Relaxed structures: P63/mmc Zn(0001) on Fm-3m Na2Se(111)

13 cells of Zn(0001) on 4 of Na2Se(111), with [2-750] along [10-1]; the film is strained by +0.5% and +0.5% in the plane and −1.6% along its normal. The learned potential PET-MAD placed the film on the substrate, for up to three pairs of terminations. DFT then relaxed up to 6 Å on each side of the interface, with the rest of the substrate held and the rest of the film rigid, and the same atoms of each slab alone.

The interface (Na40Se20Zn65), relaxed in r2SCAN+rVV10:
125
Lattice="9.5255 0 0 -4.7628 8.2494 0 0 0 43.2" pbc="T T F"
Na 2.386 1.377 6.975
Na 7.148 1.377 6.975
Na 0.004 5.501 6.975
Na 4.767 5.501 6.975
Se 0.006 2.751 7.847
Se 4.769 2.751 7.847
Se -2.375 6.876 7.847
Se 2.388 6.876 7.847
Na 0.01 0.006 8.869
Na 4.773 0.006 8.869
Na -2.372 4.131 8.869
Na 2.391 4.131 8.869
Na -0.005 2.747 10.795
Na 4.758 2.747 10.795
Na -2.387 6.872 10.795
Na 2.376 6.872 10.795
Se 0 0 11.77
Se 4.763 0 11.77
Se -2.381 4.125 11.77
Se 2.381 4.125 11.77
Na 2.381 1.375 12.742
Na 7.144 1.375 12.742
Na 0 5.5 12.742
Na 4.763 5.5 12.742
Na 0 0 14.686
Na 4.763 0 14.686
Na -2.381 4.125 14.686
Na 2.381 4.125 14.686
Se 2.381 1.375 15.659
Se 7.144 1.375 15.659
Se 0 5.5 15.659
Se 4.763 5.5 15.659
Na 0 2.75 16.631
Na 4.763 2.75 16.631
Na -2.381 6.875 16.631
Na 2.381 6.875 16.631
Na 2.381 1.375 18.575
Na 7.144 1.375 18.575
Na 0 5.5 18.575
Na 4.763 5.5 18.575
Se 0 2.75 19.547
Se 4.763 2.75 19.547
Se -2.381 6.875 19.547
Se 2.381 6.875 19.547
Na 4.765 -0.001 20.477
Na 2.369 4.136 20.528
Na 7.144 4.122 20.476
Na -4.757 8.239 20.526
Na 4.766 2.729 22.418
Na -2.371 6.864 22.423
Na -0.02 2.733 22.501
Na 2.364 6.888 22.499
Se 4.765 0.022 23.307
Se 7.127 4.088 23.306
Se 2.303 4.168 23.539
Se -4.712 8.185 23.554
Na 7.103 1.387 24.347
Na 4.818 5.359 24.316
Na -0.184 5.593 24.289
Na 2.491 1.377 24.369
Zn 1.997 4.484 26.239
Zn -4.375 7.846 26.237
Zn 6.313 3.301 26.941
Zn 5.53 0.746 26.984
Zn -0.617 3.938 27.015
Zn -2.524 5.853 26.953
Zn 2.649 7.078 26.973
Zn 2.948 0.08 27.09
Zn 1.174 2.042 27.087
Zn 3.746 2.675 27.076
Zn 0.113 6.432 27.111
Zn 8.143 1.37 27.153
Zn 4.454 5.241 27.168
Zn 4.113 1.198 29.346
Zn 2.279 3.132 29.34
Zn -2.119 4.375 29.312
Zn 3.001 5.648 29.341
Zn 5.581 6.303 29.348
Zn -1.399 6.904 29.35
Zn 1.195 7.543 29.337
Zn 3.768 8.165 29.337
Zn 1.533 0.562 29.364
Zn 6.673 1.838 29.366
Zn -0.265 2.477 29.353
Zn 4.842 3.739 29.365
Zn 0.468 4.999 29.358
Zn 2.999 0.123 31.621
Zn 5.564 0.757 31.621
Zn 8.129 1.392 31.621
Zn 1.167 2.026 31.621
Zn 3.732 2.661 31.621
Zn 6.297 3.295 31.621
Zn -0.664 3.93 31.621
Zn 1.9 4.565 31.621
Zn 4.465 5.199 31.621
Zn -2.496 5.834 31.621
Zn 0.068 6.468 31.621
Zn 2.633 7.103 31.621
Zn -4.328 7.737 31.621
Zn 1.532 0.545 33.893
Zn 4.097 1.18 33.893
Zn 6.661 1.814 33.893
Zn -0.3 2.449 33.893
Zn 2.265 3.083 33.893
Zn 4.83 3.718 33.893
Zn -2.131 4.352 33.893
Zn 0.433 4.987 33.893
Zn 2.998 5.622 33.893
Zn 5.562 6.256 33.893
Zn -1.399 6.891 33.893
Zn 1.166 7.525 33.893
Zn 3.73 8.16 33.893
Zn 2.995 0.123 36.252
Zn 5.56 0.757 36.252
Zn 8.125 1.392 36.252
Zn 1.164 2.026 36.252
Zn 3.728 2.661 36.252
Zn 6.293 3.296 36.252
Zn -0.668 3.93 36.252
Zn 1.896 4.565 36.252
Zn 4.461 5.199 36.252
Zn -2.5 5.834 36.252
Zn 0.065 6.468 36.252
Zn 2.629 7.103 36.252
Zn -4.332 7.738 36.252

The strained slab of P63/mmc Zn(0001) alone (Zn65), relaxed in r2SCAN+rVV10:
65
Lattice="9.5255 0 0 -4.7628 8.2494 0 0 0 22.4" pbc="T T F"
Zn 3.003 0.127 6.573
Zn 5.568 0.762 6.573
Zn 8.132 1.396 6.573
Zn 1.171 2.031 6.573
Zn 3.736 2.665 6.573
Zn 6.3 3.3 6.573
Zn -0.661 3.934 6.573
Zn 1.904 4.569 6.573
Zn 4.468 5.204 6.573
Zn -2.493 5.838 6.573
Zn 0.072 6.473 6.573
Zn 2.637 7.107 6.573
Zn -4.324 7.742 6.573
Zn 1.54 0.549 8.931
Zn 4.104 1.184 8.931
Zn 6.669 1.818 8.931
Zn -0.292 2.453 8.931
Zn 2.272 3.087 8.931
Zn 4.837 3.722 8.931
Zn -2.124 4.356 8.931
Zn 0.441 4.991 8.931
Zn 3.005 5.626 8.931
Zn 5.57 6.26 8.931
Zn -1.391 6.895 8.931
Zn 1.173 7.529 8.931
Zn 3.738 8.164 8.931
Zn 3.007 0.127 11.196
Zn 5.571 0.761 11.196
Zn 8.136 1.396 11.196
Zn 1.175 2.03 11.196
Zn 3.739 2.665 11.196
Zn 6.304 3.299 11.196
Zn -0.657 3.934 11.196
Zn 1.908 4.569 11.196
Zn 4.472 5.203 11.196
Zn -2.489 5.838 11.196
Zn 0.076 6.472 11.196
Zn 2.64 7.107 11.196
Zn -4.321 7.741 11.196
Zn 1.54 0.549 13.468
Zn 4.104 1.184 13.468
Zn 6.669 1.818 13.468
Zn -0.292 2.453 13.468
Zn 2.272 3.087 13.468
Zn 4.837 3.722 13.468
Zn -2.124 4.356 13.468
Zn 0.44 4.991 13.468
Zn 3.005 5.625 13.468
Zn 5.57 6.26 13.468
Zn -1.391 6.895 13.468
Zn 1.173 7.529 13.468
Zn 3.738 8.164 13.468
Zn 3.003 0.127 15.827
Zn 5.567 0.761 15.827
Zn 8.132 1.396 15.827
Zn 1.171 2.03 15.827
Zn 3.736 2.665 15.827
Zn 6.3 3.3 15.827
Zn -0.661 3.934 15.827
Zn 1.904 4.569 15.827
Zn 4.468 5.203 15.827
Zn -2.493 5.838 15.827
Zn 0.072 6.473 15.827
Zn 2.636 7.107 15.827
Zn -4.325 7.742 15.827
